Relaxed structures from a DFT study of interstitial H in a stack of monoclinic HfO2(010) between TiN(001) electrodes

They can include metastable forms and reference structures, such as a clean host or a free molecule. Learned potentials proposed many of the starting structures, and made any amorphous part.

A periodic cell (HHf56N60O112Ti60), relaxed in r2SCAN:
289
Lattice="10.59 0 0 3.6134 10.0883 0 0.1023 0.1834 29.9502" pbc="T T T"
Ti 3.293 1.367 0.021
Ti 5.699 3.166 0.05
Ti 8.021 4.88 0.024
N 5.954 5.287 0.016
N 12.412 6.139 0.02
Ti 6.273 7.393 0.02
Ti 8.645 9.08 0.002
N 6.571 9.462 0.014
N 9.413 0.228 0.053
Ti 7.367 0.645 0.058
N 5.296 1.074 0.051
Ti 9.691 2.346 0.069
Ti 1.472 4.096 0.066
N 10.705 8.642 0.051
Ti 4.459 9.827 0.064
Ti 12.691 8.229 0.155
Ti 9.433 0.259 2.145
N 7.369 0.662 2.102
Ti 5.295 1.071 2.142
N 3.254 1.496 2.078
Ti 1.199 1.919 2.093
N 9.738 2.352 2.12
Ti 7.691 2.788 2.117
N 5.631 3.186 2.103
Ti 3.574 3.619 2.063
N 1.518 4.018 2.112
Ti 10.064 4.458 2.115
N 8 4.873 2.1
Ti 5.943 5.296 2.106
N 3.89 5.702 2.094
Ti 12.419 6.102 2.136
N 10.365 6.544 2.12
Ti 8.304 6.968 2.108
N 6.264 7.375 2.099
Ti 4.221 7.781 2.084
N 12.734 8.223 2.122
N 8.614 9.059 2.119
Ti 6.577 9.466 2.121
N 4.51 9.897 2.11
Ti 10.652 8.631 2.153
Ti 7.337 0.63 4.097
N 9.421 0.232 4.243
N 5.315 1.088 4.232
Ti 3.267 1.506 4.206
N 1.204 1.918 4.201
Ti 9.723 2.336 4.231
N 7.674 2.764 4.247
Ti 5.636 3.196 4.198
N 3.576 3.599 4.212
Ti 1.514 4.023 4.21
N 10.051 4.447 4.249
Ti 8.001 4.871 4.231
N 5.946 5.284 4.227
Ti 3.894 5.694 4.233
N 12.424 6.123 4.246
N 8.316 6.968 4.245
Ti 6.263 7.379 4.233
N 4.205 7.799 4.208
Ti 12.735 8.232 4.243
N 6.572 9.484 4.231
Ti 4.509 9.899 4.198
Ti 10.364 6.557 4.267
N 10.68 8.644 4.262
Ti 8.638 9.06 4.253
H 8.075 1.184 5.827
Ti 5.279 1.13 6.319
N 3.263 1.51 6.317
Ti 1.24 1.938 6.292
N 9.728 2.331 6.341
Ti 3.584 3.595 6.34
N 1.526 4.026 6.341
N 3.889 5.698 6.343
N 6.264 7.379 6.339
Ti 4.214 7.785 6.325
N 12.752 8.215 6.337
N 4.56 9.892 6.316
Ti 9.588 0.155 6.368
N 7.369 0.659 6.395
Ti 7.637 2.942 6.393
N 5.615 3.203 6.387
Ti 10.06 4.463 6.397
N 7.996 4.91 6.359
Ti 5.934 5.279 6.354
Ti 12.429 6.13 6.373
N 10.379 6.541 6.355
Ti 8.326 6.943 6.402
Ti 10.685 8.601 6.403
N 8.639 9.086 6.353
Ti 6.564 9.488 6.357
Ti 3.254 1.526 8.395
N 1.227 1.93 8.37
Ti 9.796 2.275 8.375
Ti 1.551 3.981 8.397
Ti 7.928 4.792 8.431
Ti 3.902 5.691 8.413
Ti 10.426 6.547 8.395
Ti 6.197 7.359 8.391
N 4.22 7.801 8.411
Ti 12.825 8.284 8.39
Ti 8.636 9.187 8.368
Ti 4.526 9.919 8.392
N 9.472 0.249 8.497
Ti 7.389 0.812 8.481
N 5.335 1.106 8.458
N 7.668 2.791 8.49
N 3.542 3.589 8.476
N 6.59 9.46 8.542
Ti 5.571 3.158 8.615
N 10.055 4.439 8.588
N 5.933 5.278 8.575
N 12.441 6.158 8.564
N 8.351 6.976 8.555
N 10.679 8.693 8.559
O 3.206 1.34 10.445
O 9.937 2.255 10.484
O 3.85 5.629 10.51
O 6.386 7.327 10.508
O 4.525 9.89 10.468
O 7.724 0.644 10.559
O 5.236 3.346 10.631
O 12.101 4.24 10.609
O 7.981 4.93 10.606
O 12.66 8.348 10.573
O 10.447 6.58 10.691
Hf 8.34 6.91 10.701
Hf 10.657 8.945 10.714
O 8.592 8.991 10.731
Hf 10.007 4.154 10.769
Hf 6.437 9.503 10.764
Hf 12.629 6.303 10.869
Hf 9.715 0.334 11.162
Hf 5.725 5.234 11.262
Hf 3.224 3.065 11.368
O 5.281 6.663 12.613
O 1.69 2.687 12.717
O 9.712 4.204 12.805
O 4.132 4.274 12.835
O 11 9.009 12.796
O 6.297 9.339 12.828
O 9.334 1.391 12.923
O 4.196 1.715 12.882
O 6.764 4.281 12.893
O 12.577 6.163 12.864
O 8.529 6.821 12.86
O 3.35 9.11 12.861
Hf 4.819 8.061 13.788
Hf 10.735 2.725 13.855
Hf 5.447 3.024 13.869
Hf 9.908 7.828 13.994
Hf 8.243 5.025 14.123
Hf 3.754 0.284 14.253
Hf 2.897 5.176 14.306
Hf 12.704 9.963 14.289
O 5.571 1.188 14.883
O 9.985 6.12 14.931
O 10.76 1.037 14.988
O 4.486 6.266 15.018
O 1.502 3.808 15.236
O 8.596 8.844 15.153
O 6.833 3.766 15.349
O 4.213 3.722 15.395
O 9.436 3.715 15.371
O 11.253 8.743 15.383
O 5.99 8.873 15.353
O 3.328 8.721 15.47
O 7.296 6.255 15.584
O 8.179 1.141 15.713
O 2.823 1.249 15.682
O 12.573 6.206 15.816
Hf 6.467 0.15 16.39
Hf 10.885 5.114 16.437
Hf 5.593 5.197 16.376
Hf 4.731 10.161 16.475
Hf 8.171 2.88 16.84
Hf 7.322 7.918 16.806
Hf 2.875 2.919 16.875
Hf 12.623 7.904 16.918
O 6.441 1.834 17.516
O 1.152 1.85 17.517
O 5.635 6.899 17.513
O 10.869 6.858 17.546
O 8.755 9.298 17.779
O 4.311 4.3 17.884
O 9.596 4.26 17.894
O 3.469 9.323 17.946
O 1.662 4.281 17.963
O 6.951 4.29 17.959
O 6.13 9.328 17.964
O 11.396 9.324 17.996
O 3.801 1.846 18.316
O 9.072 1.826 18.349
O 8.239 6.868 18.308
O 2.96 6.873 18.384
Hf 5.544 2.916 19.004
Hf 10.811 2.888 19.018
Hf 4.698 7.926 19.034
Hf 9.959 7.934 18.996
Hf 8.235 5.125 19.44
Hf 7.399 10.197 19.425
Hf 2.96 5.136 19.462
Hf 12.675 10.191 19.458
O 5.533 1.162 20.097
O 10.807 1.158 20.094
O 4.697 6.184 20.103
O 9.965 6.203 20.113
O 6.83 3.742 20.475
O 1.53 3.757 20.461
O 5.959 8.817 20.463
O 8.605 8.815 20.53
O 11.246 8.796 20.5
O 9.462 3.74 20.556
O 4.187 3.752 20.573
O 3.318 8.802 20.567
O 2.885 1.153 20.904
O 7.304 6.203 20.889
O 12.648 6.201 20.949
O 8.167 1.149 20.972
Hf 1.122 0.151 21.59
Hf 5.619 5.139 21.607
Hf 10.896 5.147 21.574
Hf 10.039 10.216 21.61
Hf 2.902 2.85 22.047
Hf 7.314 7.919 21.993
Hf 12.628 7.943 22.029
Hf 8.229 2.857 22.109
O 1.161 1.869 22.682
O 10.932 6.836 22.745
O 5.581 6.887 22.702
O 6.462 1.801 22.82
O 9.611 4.348 23.027
O 1.751 4.262 23.095
O 4.321 4.285 23.108
O 6.946 4.25 23.102
O 6.126 9.342 23.071
O 8.731 9.345 23.082
O 11.407 9.311 23.122
O 3.448 9.404 23.055
O 8.254 6.862 23.427
O 9.274 1.833 23.541
O 3.74 1.833 23.603
O 2.952 6.967 23.588
Hf 10.884 3.051 24.209
Hf 9.942 7.908 24.166
Hf 4.709 8.11 24.165
Hf 5.466 2.901 24.273
Hf 3.002 5.215 24.546
Hf 8.173 5.154 24.594
Hf 7.343 10.074 24.631
Hf 12.618 10.109 24.654
O 5.199 1.249 25.528
O 11.86 4.799 25.46
O 4.729 6.556 25.526
O 0.903 1.837 25.634
O 9.371 3.778 25.624
O 6.795 3.919 25.603
O 9.619 6.35 25.577
O 8.557 8.717 25.59
O 11.15 8.881 25.571
O 5.864 9.066 25.613
O 4.134 3.957 25.717
O 3.298 8.865 25.691
O 7.97 1.352 25.759
Hf 10.002 10.149 26.626
Hf 6.027 5.43 26.916
Hf 10.521 4.859 27.044
Hf 7.907 2.859 27.219
Hf 8.489 7.266 27.232
Hf 4.555 8.121 27.228
Hf 1.155 1.821 27.623
O 8.124 5.062 27.73
O 3.179 1.81 27.797
Hf 3.711 3.739 27.771
O 4.114 5.917 27.846
O 6.43 7.358 27.75
O 9.872 2.796 27.882
O 5.829 3.51 27.885
O 1.635 4.031 27.879
O 10.379 6.646 27.927
O 4.501 9.984 27.933
O 8.899 9.153 27.98
O 7.333 1.075 28.053
N 4.274 7.986 29.746
N 1.28 2.059 29.889
N 7.8 2.973 29.889
N 3.683 3.783 29.886
N 10.159 4.644 29.946
Ti 3.987 5.971 29.946
Ti 10.495 6.751 29.939
N 8.413 7.149 29.871

A periodic cell (HHf56N60O112Ti60), relaxed in r2SCAN:
289
Lattice="10.59 0 0 3.6134 10.0883 0 0.1023 0.1834 29.9502" pbc="T T T"
N 5.315 1.079 0.045
Ti 3.294 1.375 0.027
Ti 8.036 4.887 0.022
N 5.959 5.3 0.008
N 12.421 6.145 0.019
Ti 6.281 7.404 0.016
Ti 8.655 9.089 0.009
N 6.579 9.467 0.021
N 9.425 0.231 0.055
Ti 7.378 0.65 0.05
Ti 9.701 2.353 0.07
Ti 5.711 3.166 0.053
Ti 1.475 4.106 0.061
N 10.715 8.651 0.059
Ti 4.483 9.825 0.063
Ti 12.702 8.238 0.154
Ti 9.437 0.266 2.136
N 7.388 0.659 2.132
Ti 5.316 1.069 2.106
N 3.273 1.503 2.088
Ti 1.223 1.914 2.087
N 9.748 2.356 2.114
Ti 7.687 2.774 2.138
N 5.636 3.2 2.093
Ti 3.584 3.624 2.06
N 1.524 4.021 2.107
Ti 10.062 4.464 2.107
N 8.006 4.879 2.097
Ti 5.956 5.305 2.088
N 3.898 5.712 2.089
Ti 12.421 6.111 2.133
N 10.372 6.552 2.121
Ti 8.32 6.982 2.104
N 6.276 7.387 2.096
Ti 4.231 7.793 2.079
N 12.744 8.229 2.123
N 8.632 9.069 2.131
Ti 6.602 9.486 2.135
N 4.524 9.903 2.111
Ti 10.662 8.646 2.158
Ti 5.606 3.369 4.149
N 9.474 0.225 4.232
Ti 7.52 0.573 4.221
N 5.305 1.071 4.229
Ti 3.22 1.528 4.21
N 1.208 1.927 4.202
Ti 9.762 2.355 4.216
N 7.67 2.758 4.226
N 3.57 3.616 4.211
Ti 1.526 4.032 4.211
N 10.059 4.448 4.245
Ti 8.018 4.884 4.245
N 5.949 5.326 4.224
Ti 3.885 5.706 4.242
N 12.427 6.122 4.246
Ti 6.257 7.359 4.242
N 4.211 7.802 4.209
N 6.581 9.489 4.241
Ti 4.502 9.9 4.216
Ti 10.375 6.547 4.278
N 8.322 6.96 4.25
Ti 12.745 8.211 4.251
N 10.693 8.632 4.268
Ti 8.639 9.001 4.264
H 6.017 1.617 4.765
Ti 9.444 0.246 6.342
N 3.26 1.497 6.332
Ti 1.231 1.929 6.298
N 9.74 2.337 6.326
Ti 7.647 2.759 6.323
Ti 3.587 3.577 6.344
N 1.526 4.016 6.341
N 3.892 5.692 6.345
N 6.26 7.372 6.344
Ti 4.216 7.791 6.33
N 12.744 8.228 6.343
N 4.521 9.901 6.324
N 7.378 0.656 6.362
N 5.614 3.175 6.378
Ti 10.049 4.434 6.399
N 7.99 4.855 6.359
Ti 5.939 5.259 6.367
Ti 12.425 6.117 6.375
N 10.372 6.542 6.364
Ti 8.322 6.966 6.41
Ti 10.669 8.657 6.404
N 8.627 9.056 6.36
Ti 6.587 9.487 6.356
Ti 5.282 1.05 6.463
Ti 7.4 0.783 8.429
Ti 3.239 1.513 8.41
N 1.215 1.924 8.37
Ti 9.791 2.285 8.382
N 7.668 2.766 8.449
Ti 1.545 3.973 8.396
Ti 7.927 4.75 8.412
Ti 3.897 5.681 8.409
Ti 10.419 6.515 8.39
Ti 6.181 7.338 8.389
N 4.204 7.793 8.41
Ti 12.825 8.272 8.382
Ti 8.607 9.153 8.396
Ti 4.502 9.918 8.377
N 9.461 0.241 8.487
N 5.322 1.086 8.512
N 3.539 3.576 8.475
N 6.561 9.447 8.544
Ti 5.569 3.138 8.621
N 10.048 4.427 8.585
N 5.93 5.257 8.568
N 12.434 6.151 8.561
N 8.345 6.945 8.552
N 10.668 8.668 8.561
O 3.178 1.328 10.459
O 9.925 2.249 10.482
O 3.841 5.62 10.507
O 6.376 7.31 10.507
O 4.507 9.877 10.462
O 7.716 0.636 10.554
O 5.23 3.338 10.633
O 12.096 4.233 10.606
O 7.975 4.914 10.596
O 12.646 8.341 10.57
O 10.439 6.565 10.69
Hf 8.334 6.895 10.694
Hf 10.644 8.949 10.711
O 8.576 8.977 10.726
Hf 10.001 4.15 10.771
Hf 6.415 9.488 10.765
Hf 12.62 6.297 10.868
Hf 9.7 0.33 11.161
Hf 5.714 5.23 11.263
Hf 3.219 3.059 11.368
O 5.264 6.661 12.611
O 1.687 2.691 12.722
O 9.704 4.198 12.805
O 4.128 4.271 12.834
O 10.989 9.001 12.792
O 6.288 9.335 12.83
O 9.328 1.387 12.924
O 4.191 1.712 12.884
O 6.758 4.281 12.893
O 12.571 6.156 12.863
O 8.523 6.814 12.858
O 3.34 9.104 12.862
Hf 4.811 8.059 13.79
Hf 10.73 2.722 13.857
Hf 5.443 3.021 13.869
Hf 9.901 7.824 13.992
Hf 8.239 5.022 14.123
Hf 3.748 0.281 14.253
Hf 2.892 5.172 14.305
Hf 12.7 9.96 14.29
O 5.567 1.185 14.883
O 9.981 6.116 14.93
O 10.757 1.033 14.988
O 4.482 6.263 15.019
O 1.499 3.806 15.238
O 8.59 8.841 15.153
O 6.83 3.763 15.349
O 4.209 3.719 15.395
O 9.433 3.712 15.373
O 11.248 8.741 15.382
O 5.986 8.87 15.355
O 3.324 8.72 15.472
O 7.293 6.253 15.584
O 8.176 1.14 15.714
O 2.82 1.247 15.683
O 12.57 6.204 15.815
Hf 6.464 0.149 16.39
Hf 10.882 5.113 16.437
Hf 5.59 5.195 16.376
Hf 4.728 10.159 16.477
Hf 8.168 2.878 16.842
Hf 7.319 7.917 16.807
Hf 2.873 2.917 16.876
Hf 12.62 7.902 16.919
O 1.15 1.85 17.518
O 6.439 1.834 17.517
O 5.632 6.898 17.513
O 10.866 6.858 17.546
O 8.753 9.297 17.779
O 4.309 4.3 17.885
O 9.594 4.259 17.895
O 3.467 9.323 17.947
O 1.66 4.28 17.964
O 6.95 4.29 17.96
O 6.128 9.327 17.965
O 11.395 9.323 17.997
O 3.8 1.845 18.317
O 8.237 6.868 18.309
O 9.07 1.826 18.351
O 2.958 6.873 18.384
Hf 5.543 2.916 19.005
Hf 10.81 2.888 19.019
Hf 4.697 7.926 19.035
Hf 9.958 7.934 18.997
Hf 8.235 5.125 19.441
Hf 7.398 10.197 19.426
Hf 2.959 5.136 19.464
Hf 12.674 10.191 19.459
O 5.533 1.162 20.098
O 10.807 1.158 20.094
O 4.697 6.184 20.104
O 9.965 6.204 20.113
O 6.83 3.743 20.476
O 1.53 3.758 20.462
O 5.959 8.818 20.464
O 8.605 8.816 20.531
O 11.246 8.797 20.501
O 9.462 3.741 20.558
O 4.188 3.753 20.573
O 3.319 8.802 20.568
O 2.886 1.154 20.905
O 7.305 6.204 20.891
O 8.168 1.151 20.974
O 12.649 6.202 20.95
Hf 1.123 0.153 21.591
Hf 5.62 5.141 21.608
Hf 10.897 5.148 21.575
Hf 10.04 10.218 21.611
Hf 2.904 2.851 22.049
Hf 7.315 7.92 21.995
Hf 12.629 7.944 22.031
Hf 8.23 2.859 22.112
O 1.163 1.871 22.683
O 10.932 6.838 22.746
O 5.582 6.889 22.703
O 6.464 1.803 22.822
O 9.613 4.351 23.029
O 1.754 4.265 23.096
O 4.324 4.287 23.109
O 6.949 4.253 23.104
O 6.128 9.344 23.072
O 8.733 9.347 23.083
O 11.409 9.312 23.123
O 3.45 9.405 23.056
O 8.255 6.866 23.43
O 9.278 1.836 23.542
O 3.743 1.834 23.604
O 2.954 6.969 23.59
Hf 10.887 3.054 24.211
Hf 9.945 7.911 24.168
Hf 4.712 8.112 24.166
Hf 5.469 2.905 24.275
Hf 3.005 5.217 24.548
Hf 8.175 5.159 24.597
Hf 7.346 10.077 24.632
Hf 12.621 10.112 24.654
O 5.202 1.253 25.529
O 11.862 4.801 25.46
O 4.736 6.558 25.527
O 0.909 1.841 25.635
O 9.374 3.782 25.626
O 6.798 3.926 25.605
O 9.624 6.354 25.578
O 8.561 8.721 25.592
O 11.153 8.886 25.572
O 5.867 9.069 25.613
O 4.135 3.957 25.717
O 3.301 8.869 25.692
O 7.97 1.359 25.754
Hf 10.007 10.155 26.629
Hf 6.038 5.437 26.922
Hf 10.527 4.863 27.047
Hf 7.917 2.864 27.214
Hf 8.498 7.273 27.234
Hf 4.56 8.125 27.228
Hf 1.165 1.826 27.624
O 8.134 5.066 27.73
O 3.189 1.813 27.795
Hf 3.722 3.738 27.772
O 4.121 5.922 27.843
O 6.438 7.368 27.75
O 9.88 2.801 27.881
O 5.84 3.512 27.885
O 1.646 4.036 27.877
O 10.39 6.654 27.925
O 4.509 9.989 27.932
O 8.907 9.159 27.982
O 7.354 1.076 28.052
N 4.283 7.992 29.742
N 1.288 2.067 29.887
N 7.812 2.975 29.899
N 3.689 3.791 29.885
N 10.168 4.653 29.935
Ti 3.994 5.985 29.939
Ti 10.502 6.753 29.938
N 8.424 7.152 29.87
